Relaxed surfaces of Sc6SiSe5 (C2/m)

Miller indices refer to the conventional cell with roughly a = 6.7 Å, b = 11.6 Å, c = 6.7 Å, beta = 109.4°. A slab's termination, or an adsorbate's site, needn't be the most stable one. Unless it was free, the lattice is the bulk crystal's, which may come from another functional.

A (11-1) slab (18 Sc, 15 Se and 3 Si atoms), relaxed in r2SCAN:
36
Lattice="6.7022 0 0 2.2339 7.4197 0 0 0 29.4919" pbc="T T F"
Sc 1.882 3.488 7.725
Se 6.556 2.021 8.051
Se 7.619 5.808 8.075
Sc 4.481 0.717 9.186
Sc 5.559 4.335 9.186
Si 3.358 3.023 9.72
Se 4.477 6.734 9.795
Sc 1.22 1.722 10.503
Sc 2.293 5.29 10.504
Se 5.645 0.309 11.477
Se 6.72 4.02 11.517
Sc 4.37 2.708 12.105
Sc 5.617 6.385 12.367
Se 2.183 1.35 13.092
Se 3.335 5.045 13.076
Sc 7.762 3.799 14.007
Sc 8.825 7.347 13.974
Se 5.575 2.347 14.746
Si 6.692 6.057 14.746
Sc 3.388 0.894 15.485
Sc 4.559 4.767 15.518
Se 2.265 3.344 16.4
Se 3.348 7.068 16.416
Sc 7.767 5.729 17.125
Sc 6.78 1.986 17.387
Se 4.431 0.674 17.975
Se 5.505 4.385 18.015
Sc 3.228 2.972 18.989
Sc 4.39 6.824 18.988
Se 2.205 5.379 19.697
Si 1.09 1.67 19.772
Sc 5.592 0.359 20.306
Sc 6.67 3.977 20.306
Se 4.594 2.673 21.441
Se 5.765 6.305 21.417
Sc 2.566 1.205 21.766
